Relaxed surfaces of ZnRhCoTe (P-4m2)

Miller indices refer to the conventional cell with roughly a = 3.9 Å, c = 9.5 Å. A slab's termination, or an adsorbate's site, needn't be the most stable one. Unless it was free, the lattice is the bulk crystal's, which may come from another functional.

A (001) slab (16 Co, 16 Rh, 16 Te and 16 Zn atoms), relaxed in r2SCAN:
64
Lattice="7.7133 0 0 0 7.7133 0 0 0 31.2435" pbc="T T F"
Te 5.785 0.002 7.17
Te 1.928 3.858 7.17
Te 5.785 3.855 7.17
Te 1.928 7.712 7.17
Co 1.928 1.928 8.842
Co 5.785 5.785 8.842
Rh 0 0 8.917
Rh 3.857 0 8.917
Co 5.785 1.928 8.86
Rh 0 3.857 8.917
Rh 3.857 3.857 8.917
Co 1.928 5.785 8.86
Zn 0.008 1.928 10.557
Zn 3.849 1.928 10.557
Zn 3.865 5.785 10.557
Zn 7.705 5.785 10.557
Zn 1.928 0.008 10.71
Zn 1.928 3.849 10.71
Zn 5.785 3.865 10.71
Zn 5.785 7.705 10.71
Rh 0 0 12.349
Rh 3.857 0 12.349
Rh 0 3.857 12.349
Rh 3.857 3.857 12.349
Co 1.928 1.928 12.423
Co 5.785 1.928 12.405
Co 1.928 5.785 12.405
Co 5.785 5.785 12.423
Te 3.858 1.928 14.096
Te 7.712 1.928 14.096
Te 0.002 5.785 14.096
Te 3.855 5.785 14.096
Te 5.785 0.002 17.147
Te 1.928 3.858 17.147
Te 5.785 3.855 17.147
Te 1.928 7.712 17.147
Co 1.928 1.928 18.82
Co 5.785 1.928 18.839
Co 1.928 5.785 18.839
Co 5.785 5.785 18.82
Rh 0 0 18.895
Rh 3.857 0 18.895
Rh 0 3.857 18.895
Rh 3.857 3.857 18.895
Zn 0.008 1.928 20.534
Zn 3.849 1.928 20.534
Zn 3.865 5.785 20.534
Zn 7.705 5.785 20.534
Zn 1.928 0.008 20.687
Zn 1.928 3.849 20.687
Zn 5.785 3.865 20.687
Zn 5.785 7.705 20.687
Rh 0 0 22.327
Rh 3.857 0 22.327
Rh 0 3.857 22.327
Rh 3.857 3.857 22.327
Co 1.928 1.928 22.402
Co 5.785 1.928 22.383
Co 1.928 5.785 22.383
Co 5.785 5.785 22.402
Te 3.858 1.928 24.073
Te 7.712 1.928 24.073
Te 0.002 5.785 24.073
Te 3.855 5.785 24.073
